Relaxed structures from a DFT study of HF adsorbed on Ir(111)

They can include metastable forms and reference structures, such as a clean host or a free molecule. Learned potentials proposed many of the starting structures, and made any amorphous part.

A slab (FHIr96), relaxed in rev-vdW-DF2 with the first 64 atoms held:
98
Lattice="10.9144 0 0 -5.4572 9.4522 0 0 0 27.5" pbc="T T F"
Ir 1.364 0.788 6
Ir 4.093 0.788 6
Ir 6.822 0.788 6
Ir 9.55 0.788 6
Ir 0 3.151 6
Ir 2.729 3.151 6
Ir 5.457 3.151 6
Ir 8.186 3.151 6
Ir -1.364 5.514 6
Ir 1.364 5.514 6
Ir 4.093 5.514 6
Ir 6.822 5.514 6
Ir -2.729 7.877 6
Ir 0 7.877 6
Ir 2.729 7.877 6
Ir 5.457 7.877 6
Ir 0 0 8.228
Ir 2.729 0 8.228
Ir 5.457 0 8.228
Ir 8.186 0 8.228
Ir -1.364 2.363 8.228
Ir 1.364 2.363 8.228
Ir 4.093 2.363 8.228
Ir 6.822 2.363 8.228
Ir -2.729 4.726 8.228
Ir 0 4.726 8.228
Ir 2.729 4.726 8.228
Ir 5.457 4.726 8.228
Ir -4.093 7.089 8.228
Ir -1.364 7.089 8.228
Ir 1.364 7.089 8.228
Ir 4.093 7.089 8.228
Ir 0 1.575 10.456
Ir 2.729 1.575 10.456
Ir 5.457 1.575 10.456
Ir 8.186 1.575 10.456
Ir -1.364 3.938 10.456
Ir 1.364 3.938 10.456
Ir 4.093 3.938 10.456
Ir 6.822 3.938 10.456
Ir -2.729 6.301 10.456
Ir 0 6.301 10.456
Ir 2.729 6.301 10.456
Ir 5.457 6.301 10.456
Ir -4.093 8.665 10.456
Ir -1.364 8.665 10.456
Ir 1.364 8.665 10.456
Ir 4.093 8.665 10.456
Ir 1.364 0.788 12.684
Ir 4.093 0.788 12.684
Ir 6.822 0.788 12.684
Ir 9.55 0.788 12.684
Ir 0 3.151 12.684
Ir 2.729 3.151 12.684
Ir 5.457 3.151 12.684
Ir 8.186 3.151 12.684
Ir -1.364 5.514 12.684
Ir 1.364 5.514 12.684
Ir 4.093 5.514 12.684
Ir 6.822 5.514 12.684
Ir -2.729 7.877 12.684
Ir 0 7.877 12.684
Ir 2.729 7.877 12.684
Ir 5.457 7.877 12.684
Ir -1.361 2.361 14.902
Ir 1.368 2.361 14.902
Ir 4.096 2.361 14.903
Ir 6.825 2.361 14.903
Ir -2.725 4.724 14.903
Ir 0.004 4.724 14.902
Ir 2.732 4.724 14.903
Ir 5.461 4.724 14.903
Ir -4.09 7.087 14.902
Ir -1.361 7.087 14.902
Ir 1.368 7.087 14.902
Ir 4.097 7.087 14.902
Ir 0.004 9.45 14.903
Ir -5.454 9.45 14.905
Ir -2.725 9.45 14.902
Ir 2.732 9.45 14.902
Ir 0.012 1.571 17.087
Ir 2.742 1.569 17.084
Ir 5.469 1.568 17.085
Ir 8.196 1.569 17.084
Ir -1.352 3.931 17.084
Ir 1.376 3.931 17.084
Ir 4.105 3.931 17.084
Ir 6.833 3.932 17.085
Ir -2.717 6.295 17.084
Ir 0.012 6.295 17.084
Ir 2.74 6.295 17.084
Ir 5.469 6.293 17.084
Ir -4.078 8.656 17.087
Ir -1.353 8.657 17.084
Ir 1.377 8.657 17.084
Ir 4.102 8.656 17.087
H 0.024 -0.001 19.373
F -5.43 9.436 20.319

A slab (FHIr96), relaxed in rev-vdW-DF2 with the first 64 atoms held:
98
Lattice="10.9144 0 0 -5.4572 9.4522 0 0 0 27.5" pbc="T T F"
Ir 1.364 0.788 6
Ir 4.093 0.788 6
Ir 6.822 0.788 6
Ir 9.55 0.788 6
Ir 0 3.151 6
Ir 2.729 3.151 6
Ir 5.457 3.151 6
Ir 8.186 3.151 6
Ir -1.364 5.514 6
Ir 1.364 5.514 6
Ir 4.093 5.514 6
Ir 6.822 5.514 6
Ir -2.729 7.877 6
Ir 0 7.877 6
Ir 2.729 7.877 6
Ir 5.457 7.877 6
Ir 0 0 8.228
Ir 2.729 0 8.228
Ir 5.457 0 8.228
Ir 8.186 0 8.228
Ir -1.364 2.363 8.228
Ir 1.364 2.363 8.228
Ir 4.093 2.363 8.228
Ir 6.822 2.363 8.228
Ir -2.729 4.726 8.228
Ir 0 4.726 8.228
Ir 2.729 4.726 8.228
Ir 5.457 4.726 8.228
Ir -4.093 7.089 8.228
Ir -1.364 7.089 8.228
Ir 1.364 7.089 8.228
Ir 4.093 7.089 8.228
Ir 0 1.575 10.456
Ir 2.729 1.575 10.456
Ir 5.457 1.575 10.456
Ir 8.186 1.575 10.456
Ir -1.364 3.938 10.456
Ir 1.364 3.938 10.456
Ir 4.093 3.938 10.456
Ir 6.822 3.938 10.456
Ir -2.729 6.301 10.456
Ir 0 6.301 10.456
Ir 2.729 6.301 10.456
Ir 5.457 6.301 10.456
Ir -4.093 8.665 10.456
Ir -1.364 8.665 10.456
Ir 1.364 8.665 10.456
Ir 4.093 8.665 10.456
Ir 1.364 0.788 12.684
Ir 4.093 0.788 12.684
Ir 6.822 0.788 12.684
Ir 9.55 0.788 12.684
Ir 0 3.151 12.684
Ir 2.729 3.151 12.684
Ir 5.457 3.151 12.684
Ir 8.186 3.151 12.684
Ir -1.364 5.514 12.684
Ir 1.364 5.514 12.684
Ir 4.093 5.514 12.684
Ir 6.822 5.514 12.684
Ir -2.729 7.877 12.684
Ir 0 7.877 12.684
Ir 2.729 7.877 12.684
Ir 5.457 7.877 12.684
Ir -1.361 2.361 14.903
Ir 1.369 2.361 14.903
Ir 4.097 2.361 14.903
Ir 6.825 2.361 14.903
Ir -2.724 4.724 14.901
Ir 0.004 4.724 14.903
Ir 2.732 4.724 14.901
Ir 5.461 4.723 14.903
Ir -4.089 7.087 14.903
Ir -1.36 7.087 14.903
Ir 1.368 7.087 14.903
Ir 4.097 7.086 14.903
Ir -5.453 9.45 14.902
Ir 0.004 9.45 14.901
Ir -2.724 9.45 14.903
Ir 2.732 9.45 14.903
Ir 0.013 1.568 17.084
Ir 2.741 1.568 17.085
Ir 5.47 1.565 17.086
Ir 8.199 1.567 17.085
Ir -1.351 3.931 17.084
Ir 1.377 3.931 17.084
Ir 4.103 3.932 17.086
Ir 6.837 3.932 17.086
Ir -2.716 6.294 17.084
Ir 0.013 6.294 17.085
Ir 2.741 6.294 17.084
Ir 5.47 6.295 17.085
Ir -4.08 8.657 17.084
Ir -1.352 8.657 17.084
Ir 1.377 8.657 17.084
Ir 4.106 8.657 17.084
H 5.466 3.144 19.382
F 5.495 3.126 20.328

A slab (FHIr96), relaxed in rev-vdW-DF2 with the first 64 atoms held:
98
Lattice="10.9144 0 0 -5.4572 9.4522 0 0 0 27.5" pbc="T T F"
Ir 1.364 0.788 6
Ir 4.093 0.788 6
Ir 6.822 0.788 6
Ir 9.55 0.788 6
Ir 0 3.151 6
Ir 2.729 3.151 6
Ir 5.457 3.151 6
Ir 8.186 3.151 6
Ir -1.364 5.514 6
Ir 1.364 5.514 6
Ir 4.093 5.514 6
Ir 6.822 5.514 6
Ir -2.729 7.877 6
Ir 0 7.877 6
Ir 2.729 7.877 6
Ir 5.457 7.877 6
Ir 0 0 8.228
Ir 2.729 0 8.228
Ir 5.457 0 8.228
Ir 8.186 0 8.228
Ir -1.364 2.363 8.228
Ir 1.364 2.363 8.228
Ir 4.093 2.363 8.228
Ir 6.822 2.363 8.228
Ir -2.729 4.726 8.228
Ir 0 4.726 8.228
Ir 2.729 4.726 8.228
Ir 5.457 4.726 8.228
Ir -4.093 7.089 8.228
Ir -1.364 7.089 8.228
Ir 1.364 7.089 8.228
Ir 4.093 7.089 8.228
Ir 0 1.575 10.456
Ir 2.729 1.575 10.456
Ir 5.457 1.575 10.456
Ir 8.186 1.575 10.456
Ir -1.364 3.938 10.456
Ir 1.364 3.938 10.456
Ir 4.093 3.938 10.456
Ir 6.822 3.938 10.456
Ir -2.729 6.301 10.456
Ir 0 6.301 10.456
Ir 2.729 6.301 10.456
Ir 5.457 6.301 10.456
Ir -4.093 8.665 10.456
Ir -1.364 8.665 10.456
Ir 1.364 8.665 10.456
Ir 4.093 8.665 10.456
Ir 1.364 0.788 12.684
Ir 4.093 0.788 12.684
Ir 6.822 0.788 12.684
Ir 9.55 0.788 12.684
Ir 0 3.151 12.684
Ir 2.729 3.151 12.684
Ir 5.457 3.151 12.684
Ir 8.186 3.151 12.684
Ir -1.364 5.514 12.684
Ir 1.364 5.514 12.684
Ir 4.093 5.514 12.684
Ir 6.822 5.514 12.684
Ir -2.729 7.877 12.684
Ir 0 7.877 12.684
Ir 2.729 7.877 12.684
Ir 5.457 7.877 12.684
Ir -1.36 2.36 14.902
Ir 1.368 2.361 14.903
Ir 4.097 2.361 14.903
Ir 6.825 2.361 14.902
Ir -2.725 4.724 14.902
Ir 0.004 4.724 14.903
Ir 2.733 4.724 14.903
Ir 5.461 4.724 14.903
Ir -4.089 7.087 14.902
Ir -1.36 7.087 14.902
Ir 1.369 7.087 14.902
Ir 4.097 7.087 14.902
Ir -5.453 9.45 14.902
Ir -2.725 9.45 14.903
Ir 2.733 9.45 14.905
Ir 0.004 9.45 14.902
Ir 0.014 1.569 17.084
Ir 2.741 1.568 17.085
Ir 5.468 1.569 17.084
Ir 8.198 1.571 17.087
Ir -1.352 3.931 17.084
Ir 1.377 3.931 17.085
Ir 4.106 3.931 17.085
Ir 6.835 3.931 17.084
Ir -2.716 6.294 17.084
Ir 0.013 6.294 17.084
Ir 2.741 6.293 17.084
Ir 5.47 6.294 17.084
Ir -4.08 8.657 17.084
Ir -1.351 8.657 17.084
Ir 1.375 8.656 17.087
Ir 4.108 8.656 17.087
H 2.746 9.451 19.379
F 8.197 0.006 20.325

A slab (FHIr96), relaxed in rev-vdW-DF2 with the first 64 atoms held:
98
Lattice="10.9144 0 0 -5.4572 9.4522 0 0 0 27.5" pbc="T T F"
Ir 1.364 0.788 6
Ir 4.093 0.788 6
Ir 6.822 0.788 6
Ir 9.55 0.788 6
Ir 0 3.151 6
Ir 2.729 3.151 6
Ir 5.457 3.151 6
Ir 8.186 3.151 6
Ir -1.364 5.514 6
Ir 1.364 5.514 6
Ir 4.093 5.514 6
Ir 6.822 5.514 6
Ir -2.729 7.877 6
Ir 0 7.877 6
Ir 2.729 7.877 6
Ir 5.457 7.877 6
Ir 0 0 8.228
Ir 2.729 0 8.228
Ir 5.457 0 8.228
Ir 8.186 0 8.228
Ir -1.364 2.363 8.228
Ir 1.364 2.363 8.228
Ir 4.093 2.363 8.228
Ir 6.822 2.363 8.228
Ir -2.729 4.726 8.228
Ir 0 4.726 8.228
Ir 2.729 4.726 8.228
Ir 5.457 4.726 8.228
Ir -4.093 7.089 8.228
Ir -1.364 7.089 8.228
Ir 1.364 7.089 8.228
Ir 4.093 7.089 8.228
Ir 0 1.575 10.456
Ir 2.729 1.575 10.456
Ir 5.457 1.575 10.456
Ir 8.186 1.575 10.456
Ir -1.364 3.938 10.456
Ir 1.364 3.938 10.456
Ir 4.093 3.938 10.456
Ir 6.822 3.938 10.456
Ir -2.729 6.301 10.456
Ir 0 6.301 10.456
Ir 2.729 6.301 10.456
Ir 5.457 6.301 10.456
Ir -4.093 8.665 10.456
Ir -1.364 8.665 10.456
Ir 1.364 8.665 10.456
Ir 4.093 8.665 10.456
Ir 1.364 0.788 12.684
Ir 4.093 0.788 12.684
Ir 6.822 0.788 12.684
Ir 9.55 0.788 12.684
Ir 0 3.151 12.684
Ir 2.729 3.151 12.684
Ir 5.457 3.151 12.684
Ir 8.186 3.151 12.684
Ir -1.364 5.514 12.684
Ir 1.364 5.514 12.684
Ir 4.093 5.514 12.684
Ir 6.822 5.514 12.684
Ir -2.729 7.877 12.684
Ir 0 7.877 12.684
Ir 2.729 7.877 12.684
Ir 5.457 7.877 12.684
Ir -1.361 2.36 14.903
Ir 1.368 2.361 14.903
Ir 4.097 2.361 14.903
Ir 6.826 2.36 14.903
Ir -2.725 4.724 14.902
Ir 0.004 4.724 14.903
Ir 2.733 4.724 14.901
Ir 5.461 4.724 14.903
Ir -4.089 7.087 14.903
Ir -1.36 7.087 14.903
Ir 1.369 7.087 14.903
Ir 4.097 7.087 14.904
Ir -2.725 9.45 14.903
Ir 2.733 9.449 14.903
Ir -5.453 9.45 14.901
Ir 0.003 9.45 14.901
Ir 0.013 1.568 17.084
Ir 2.741 1.568 17.085
Ir 5.47 1.568 17.084
Ir 8.199 1.569 17.085
Ir -1.352 3.931 17.084
Ir 1.377 3.931 17.084
Ir 4.106 3.931 17.084
Ir 6.834 3.931 17.084
Ir -2.716 6.294 17.084
Ir 0.012 6.294 17.085
Ir 2.742 6.291 17.086
Ir 5.471 6.294 17.085
Ir -4.08 8.657 17.084
Ir -1.352 8.657 17.084
Ir 1.374 8.659 17.086
Ir 4.108 8.659 17.086
H 2.707 7.896 19.379
F 2.715 7.904 20.325
